Relaxed structures: Si0.8125Ge0.1875/Si0.96875Ge0.03125 on Si(001)

Each layer is strained to the substrate's lattice, and an alloy is one quasirandom cell.

A superlattice of the two layers (Ge10Si86), relaxed in r2SCAN:
96
Lattice="7.682 0 0 0 7.682 0 0 0 32.8073" pbc="T T T"
Si 3.859 3.846 0.675
Si 7.665 3.845 0.676
Si 0.029 7.679 0.675
Si 3.812 7.679 0.674
Si 5.76 3.864 2.043
Ge 5.76 7.658 2.042
Si 1.922 0 2.069
Ge 1.923 3.841 2.069
Si 5.761 5.738 3.444
Si 1.922 1.897 3.456
Ge 5.76 1.946 3.455
Si 1.922 5.785 3.454
Si 0.024 1.92 4.83
Si 3.817 1.919 4.839
Si 3.846 5.761 4.809
Si 7.678 5.761 4.801
Si 0.003 3.848 6.169
Si 3.839 3.848 6.184
Si 3.846 7.674 6.184
Si 7.678 7.674 6.169
Si 5.77 -0.001 7.542
Si 5.77 3.841 7.542
Si 1.913 3.869 7.524
Si 1.913 7.654 7.525
Ge 1.895 1.924 8.899
Si 5.787 1.917 8.901
Si 1.895 5.758 8.899
Si 5.786 5.765 8.9
Ge 3.868 1.921 10.313
Si 7.657 1.921 10.308
Si 0.003 5.762 10.281
Ge 3.837 5.762 10.282
Si 7.659 3.849 11.652
Si 3.864 3.851 11.695
Si 0.023 7.675 11.652
Si 3.816 7.674 11.695
Si 5.771 3.871 13.044
Ge 5.769 7.65 13.044
Ge 1.912 3.841 13.058
Si 1.91 7.681 13.059
Si 1.914 1.897 14.445
Ge 5.767 1.946 14.445
Si 1.914 5.784 14.445
Si 5.768 5.737 14.454
Si 0.024 1.92 15.828
Si 3.817 1.92 15.818
Si 0.002 5.76 15.81
Si 3.839 5.76 15.799
Si 0.01 3.844 17.175
Si 3.831 3.844 17.168
Si 3.843 7.678 17.165
Si 7.679 7.678 17.172
Si 5.76 0 18.53
Si 1.922 3.846 18.539
Si 5.76 3.841 18.522
Si 1.922 7.676 18.521
Si 1.921 1.913 19.88
Si 5.76 1.922 19.886
Si 1.921 5.768 19.888
Si 5.76 5.76 19.886
Si 0.004 1.916 21.241
Si 3.837 1.916 21.242
Si 0.002 5.766 21.243
Si 3.839 5.766 21.245
Si -0.001 0 22.609
Si 3.841 0 22.61
Si 0.024 3.84 22.587
Si 3.817 3.84 22.588
Si 1.92 0 23.969
Si 5.762 0 23.971
Si 1.92 3.841 23.967
Ge 5.762 3.841 23.969
Si 1.92 1.92 25.328
Si 1.92 5.762 25.328
Si 5.762 1.896 25.35
Si 5.762 5.786 25.35
Si 0.004 1.917 26.695
Si 3.837 1.917 26.695
Si 0.004 5.766 26.696
Si 3.837 5.766 26.696
Si 3.843 3.841 28.05
Si 0.006 0.001 28.058
Si 3.835 0.001 28.058
Si 7.68 3.841 28.05
Si 1.921 0.002 29.422
Si 5.761 0.001 29.408
Si 1.921 3.839 29.404
Si 5.761 3.841 29.415
Si 1.922 1.928 30.775
Si 5.76 1.916 30.773
Si 1.922 5.754 30.765
Si 5.76 5.767 30.772
Si 0 1.922 32.132
Si 3.841 1.922 32.132
Si 0.005 5.761 32.124
Si 3.836 5.761 32.125
